Relaxed structures: Y2Sn3Sb

One point defect at a time was put into Y2Sn3Sb: Sn vacancy (12-fold site); Ne interstitial. The perfect cell has 24 atoms. Its lattice was held, and the atoms relaxed.

A neutral Sn vacancy (12-fold site) in Y2Sn3Sb (I41/amd), 24-atom cell, relaxed in r2SCAN:
23
Lattice="-4.352 4.352 0 -4.352 -4.352 0 -2.176 -2.176 16.9023" pbc="T T T"
Sb -4.352 0 0.046
Sb -4.352 -4.352 0.051
Sn -2.176 -2.176 0.06
Y -4.499 -2.176 2.509
Y -4.205 2.176 2.509
Sn -2.175 -0.288 3.527
Sn -6.529 0.288 3.527
Sn -6.528 -2.176 5.063
Y -4.352 -4.352 5.912
Y -4.352 0 5.909
Sb -4.319 -2.174 8.347
Sb -4.385 2.174 8.347
Sn -6.528 -0.001 8.363
Sn -2.176 0.001 8.363
Y -6.528 -2.176 10.845
Y -2.176 -2.176 10.867
Sn -4.352 -4.352 11.674
Sn -4.352 0 11.695
Sn -6.518 -4.352 13.63
Sn -6.538 0 13.63
Y -8.705 -2.188 14.451
Y -4.351 -2.164 14.451
Sn -4.352 0 16.892

A neutral Sn vacancy (12-fold site) in Y2Sn3Sb (I41/amd), 24-atom cell, relaxed in PBEsol:
23
Lattice="-4.3333 4.3333 0 -4.3333 -4.3333 0 -2.1666 -2.1666 16.2949" pbc="T T T"
Sb -4.333 -4.333 0.035
Sb -4.333 0 0.033
Sn -2.167 -2.167 0.063
Y -4.459 -2.168 2.439
Y -4.208 2.168 2.439
Sn -2.166 -0.215 3.28
Sn -6.5 0.215 3.28
Sn -6.5 -2.167 4.973
Y -4.333 -4.333 5.677
Y -4.333 0 5.676
Sb -4.29 -2.165 8.073
Sn -6.499 -0.016 8.076
Sn -2.167 0.016 8.076
Sb -4.377 2.165 8.073
Y -6.5 -2.167 10.507
Y -2.167 -2.167 10.537
Sn -4.333 -4.333 11.218
Sn -4.333 0 11.225
Sn -6.497 -4.331 13.212
Sn -6.503 -0.002 13.212
Y -8.669 -2.171 13.893
Y -4.331 -2.163 13.893
Sn -4.333 0 16.284

A neutral Ne interstitial in Y2Sn3Sb (I41/amd), 24-atom cell, relaxed in r2SCAN:
25
Lattice="-4.352 4.352 0 -4.352 -4.352 0 -2.176 -2.176 16.9023" pbc="T T T"
Y -4.382 -2.106 2.381
Y -4.322 2.245 2.38
Sn -2.176 -0.013 3.063
Sn -6.528 0.151 3.057
Sn -6.529 -2.087 4.823
Sn -2.176 -2.129 5.121
Y -4.47 -4.206 5.871
Y -4.236 0.146 5.87
Sn -6.528 -1.027 7.471
Sn -2.18 -0.128 8.444
Sb -4.256 -2.338 8.479
Sb -4.449 2.017 8.479
Ne -6.522 0.19 9.784
Y -6.528 -2.316 10.965
Y -2.177 -1.971 11.101
Sn -4.328 -4.317 11.859
Sn -4.376 0.037 11.863
Sn -6.527 -4.292 13.771
Sn -6.528 0.044 13.791
Y -8.704 -2.122 14.493
Y -4.351 -2.127 14.491
Sb -6.529 -6.467 16.881
Sn -8.703 -4.299 16.879
Sn -4.353 -4.295 16.884
Sb -6.527 -2.111 16.885

A neutral Ne interstitial in Y2Sn3Sb (I41/amd), 24-atom cell, relaxed in PBEsol:
25
Lattice="-4.3333 4.3333 0 -4.3333 -4.3333 0 -2.1666 -2.1666 16.2949" pbc="T T T"
Y -4.361 -2.127 2.329
Y -4.305 2.205 2.329
Sn -2.166 -0.047 2.874
Sn -6.499 0.109 2.886
Sn -6.5 -2.13 4.678
Sn -2.167 -2.162 4.977
Y -4.439 -4.248 5.61
Y -4.229 0.086 5.609
Sn -6.5 -0.954 7.254
Sb -4.184 -2.308 8.149
Sn -2.17 -0.047 8.126
Sb -4.483 2.03 8.15
Ne -6.493 0.229 9.487
Y -6.499 -2.276 10.606
Y -2.169 -1.923 10.725
Sn -4.316 -4.271 11.406
Sn -4.35 0.066 11.411
Sn -6.501 -4.266 13.352
Sn -6.499 0.051 13.355
Y -8.666 -2.107 13.937
Y -4.334 -2.112 13.934
Sb -6.502 -6.454 16.272
Sn -8.664 -4.284 16.273
Sn -4.335 -4.279 16.273
Sb -6.499 -2.113 16.274
